Relaxed structures: P-4m2 HgCdTe2(001) [zincblende (100)] on P4/nmm Bi2OS2(001)

4 cells of HgCdTe2(001) on 5 of Bi2OS2(001), with [010] along [120]; the film is strained by −4.2% and −4.2% in the plane and +5.8% along its normal. The learned potential PET-MAD placed the film on the substrate, for up to three pairs of terminations. DFT then relaxed up to 6 Å on each side of the interface, with the rest of the substrate held and the rest of the film rigid, and the same atoms of each slab alone.

The interface (40 Bi, 16 Cd, 16 Hg, 20 O, 40 S and 32 Te atoms), relaxed in r2SCAN+rVV10:
164
Lattice="3.9508 7.9017 0 -7.9017 3.9508 0 0 0 67.2" pbc="T T F"
S -3.947 1.98 7.259
S 0.004 1.979 7.259
S -3.947 5.93 7.259
S 0.004 5.93 7.259
S -3.947 9.881 7.259
Bi -5.934 3.952 7.602
Bi -1.984 3.952 7.602
Bi 1.967 3.952 7.602
Bi -1.984 7.903 7.602
Bi 1.967 7.903 7.602
S -5.926 3.952 10.088
S -1.975 3.952 10.088
S 1.976 3.952 10.088
S -1.975 7.903 10.088
S 1.976 7.903 10.088
Bi -3.951 1.975 11.422
Bi 0 1.975 11.422
Bi -3.951 5.926 11.422
Bi 0 5.926 11.422
Bi -3.951 9.877 11.422
O 0 0 12.677
O -1.975 1.975 12.677
O -3.951 3.951 12.677
O 0 3.951 12.677
O -5.926 5.926 12.677
O -1.975 5.926 12.677
O 1.975 5.926 12.677
O -3.951 7.902 12.677
O 0 7.902 12.677
O -1.975 9.877 12.677
Bi -5.926 3.951 13.932
Bi -1.975 3.951 13.932
Bi 1.975 3.951 13.932
Bi -1.975 7.902 13.932
Bi 1.975 7.902 13.932
S -3.951 1.975 15.283
S 0 1.975 15.283
S -3.951 5.926 15.283
S 0 5.926 15.283
S -3.951 9.877 15.283
Bi -3.951 1.975 17.787
Bi 0 1.975 17.787
Bi -3.951 5.926 17.787
Bi 0 5.926 17.787
Bi -3.951 9.877 17.787
S -5.926 3.951 18.148
S -1.975 3.951 18.148
S 1.975 3.951 18.148
S -1.975 7.902 18.148
S 1.975 7.902 18.148
S -3.951 1.975 21.126
S 0 1.975 21.126
S -3.951 5.926 21.126
S 0 5.926 21.126
S -3.951 9.877 21.126
Bi -5.926 3.951 21.487
Bi -1.975 3.951 21.487
Bi 1.975 3.951 21.487
Bi -1.975 7.902 21.487
Bi 1.975 7.902 21.487
S -5.926 3.951 23.991
S -1.975 3.951 23.991
S 1.975 3.951 23.991
S -1.975 7.902 23.991
S 1.975 7.902 23.991
Bi -3.951 1.975 25.342
Bi 0 1.975 25.342
Bi -3.951 5.926 25.342
Bi 0 5.926 25.342
Bi -3.951 9.877 25.342
O 0 0 26.597
O -1.975 1.975 26.597
O -3.951 3.951 26.597
O 0 3.951 26.597
O -5.926 5.926 26.597
O -1.975 5.926 26.597
O 1.975 5.926 26.597
O -3.951 7.902 26.597
O 0 7.902 26.597
O -1.975 9.877 26.597
Bi -5.926 3.951 27.852
Bi -1.975 3.951 27.852
Bi 1.975 3.951 27.852
Bi -1.975 7.902 27.852
Bi 1.975 7.902 27.852
S -3.96 1.992 29.199
S -0.005 1.997 29.16
S -3.926 5.926 29.197
S -0.031 5.898 29.202
S -3.935 9.857 29.177
Bi -0.003 1.964 31.634
Bi -3.954 1.998 31.685
Bi -3.963 5.911 31.693
Bi 0.005 5.904 31.692
S 1.972 7.889 31.73
Bi -3.983 9.892 31.651
S -5.935 3.96 31.895
S -5.9 7.876 31.938
S -1.954 7.902 32.031
S -1.956 3.923 32.107
Hg -2.355 8.382 35.035
Hg -0.447 2.709 35.218
Te -5.113 2.841 35.44
Te 0.72 5.087 35.469
Te -3.683 6.094 35.456
Te 2.453 8.179 35.465
Cd -1.494 5.555 37.22
Cd -5.378 7.596 37.195
Cd 0.594 9.432 37.238
Cd -3.286 11.476 37.203
Te -6.339 5.593 38.938
Te -4.329 9.524 38.941
Te -2.388 3.537 38.951
Te -0.451 7.496 38.961
Hg -0.414 2.586 40.674
Hg -4.364 4.561 40.674
Hg 1.562 6.537 40.674
Hg -2.389 8.512 40.674
Te 0.574 4.561 42.415
Te -3.377 6.537 42.415
Te 2.549 8.512 42.415
Te -1.401 10.487 42.415
Cd -1.401 5.549 44.142
Cd -5.352 7.524 44.142
Cd 0.574 9.5 44.142
Cd -3.377 11.475 44.142
Te -2.389 3.574 45.868
Te -6.34 5.549 45.868
Te -0.414 7.524 45.868
Te -4.364 9.5 45.868
Hg -0.414 2.586 47.609
Hg -4.364 4.561 47.609
Hg 1.562 6.537 47.609
Hg -2.389 8.512 47.609
Te 0.574 4.561 49.35
Te -3.377 6.537 49.35
Te 2.549 8.512 49.35
Te -1.401 10.487 49.35
Cd -1.401 5.549 51.077
Cd -5.352 7.524 51.077
Cd 0.574 9.5 51.077
Cd -3.377 11.475 51.077
Te -2.389 3.574 52.803
Te -6.34 5.549 52.803
Te -0.414 7.524 52.803
Te -4.364 9.5 52.803
Hg -0.414 2.586 54.544
Hg -4.364 4.561 54.544
Hg 1.562 6.537 54.544
Hg -2.389 8.512 54.544
Te 0.579 4.574 56.283
Te -3.386 6.529 56.285
Te 2.54 8.504 56.285
Te -1.396 10.5 56.283
Cd -1.402 5.554 58.012
Cd -5.349 7.534 58.019
Cd 0.577 9.509 58.019
Cd -3.378 11.48 58.012
Te -2.02 3.399 59.799
Te -6.716 5.738 59.786
Te -0.79 7.714 59.786
Te -3.995 9.325 59.799
Hg -4.373 4.562 59.931
Hg 1.553 6.537 59.931

The strained slab of P-4m2 HgCdTe2(001) [zincblende (100)] alone (16 Cd, 16 Hg and 32 Te atoms), relaxed in r2SCAN+rVV10:
64
Lattice="3.9508 7.9017 0 -7.9017 3.9508 0 0 0 38.4" pbc="T T F"
Hg -0.415 2.581 6.887
Hg -2.391 8.506 6.887
Te -5.159 2.971 7.026
Te 0.768 4.947 7.027
Te -3.576 6.14 7.027
Te 2.351 8.117 7.026
Cd -1.405 5.541 8.796
Cd -5.356 7.517 8.798
Cd 0.57 9.492 8.798
Cd -3.38 11.468 8.795
Te -2.373 3.556 10.536
Te -6.359 5.548 10.535
Te -0.433 7.524 10.535
Te -4.348 9.483 10.536
Hg -0.415 2.577 12.264
Hg -4.365 4.553 12.264
Hg 1.561 6.528 12.264
Hg -2.39 8.503 12.264
Te 0.573 4.553 14.005
Te -3.378 6.528 14.005
Te 2.549 8.503 14.005
Te -1.402 10.479 14.005
Cd -1.402 5.54 15.732
Cd -5.353 7.516 15.732
Cd 0.573 9.491 15.732
Cd -3.378 11.466 15.732
Te -2.39 3.565 17.458
Te -6.341 5.54 17.458
Te -0.415 7.516 17.458
Te -4.365 9.491 17.458
Hg -0.415 2.577 19.2
Hg -4.365 4.553 19.2
Hg 1.561 6.528 19.2
Hg -2.39 8.503 19.2
Te 0.573 4.553 20.941
Te -3.378 6.528 20.941
Te 2.549 8.503 20.941
Te -1.402 10.479 20.941
Cd -1.402 5.54 22.667
Cd -5.353 7.516 22.667
Cd 0.573 9.491 22.667
Cd -3.378 11.466 22.667
Te -2.39 3.565 24.394
Te -6.341 5.54 24.394
Te -0.415 7.516 24.394
Te -4.365 9.491 24.394
Hg -0.415 2.577 26.135
Hg -4.365 4.553 26.135
Hg 1.561 6.528 26.135
Hg -2.39 8.503 26.135
Te 0.578 4.565 27.874
Te -3.387 6.52 27.876
Te 2.539 8.496 27.876
Te -1.397 10.491 27.874
Cd -1.403 5.545 29.603
Cd -5.35 7.526 29.609
Cd 0.576 9.501 29.609
Cd -3.378 11.471 29.603
Te -2.021 3.391 31.39
Te -6.717 5.73 31.377
Te -0.791 7.705 31.377
Te -3.996 9.317 31.39
Hg -4.374 4.553 31.521
Hg 1.552 6.529 31.521
